Relaxed structures from a DFT study of rutile TiO2; (101) film clamped to the lattice of IrO2

They can include metastable forms, forms that only their symmetry keeps from distorting, and reference structures, such as a clean host or a free molecule. Many lattices were held, and may come from another functional. Learned potentials proposed many of the starting structures, and made any amorphous part.

A crystal, started in the rutile structure (TiO2), relaxed in PBEsol while clamped as a (101) film:
{"group": "P2_1/c", "cell": {"a": 2.949, "b": 4.472, "c": 5.473, "beta": 122.08}, "sites": [["O", "4e", 0.1857, 0.2052, 0.187], ["Ti", "2b", 0.5, 0, 0]]}

A crystal, started in the rutile structure (TiO2), relaxed in r2SCAN+rVV10 while clamped as a (101) film:
{"group": "P2_1/c", "cell": {"a": 2.959, "b": 4.474, "c": 5.478, "beta": 122.29}, "sites": [["O", "4e", 0.1862, 0.2051, 0.1871], ["Ti", "2b", 0.5, 0, 0]]}

A crystal, started in the rutile structure (TiO2), relaxed in LDA while clamped as a (101) film:
{"group": "P2_1/c", "cell": {"a": 2.927, "b": 4.44, "c": 5.438, "beta": 122.17}, "sites": [["O", "4e", 0.1855, 0.2063, 0.1866], ["Ti", "2b", 0.5, 0, 0]]}
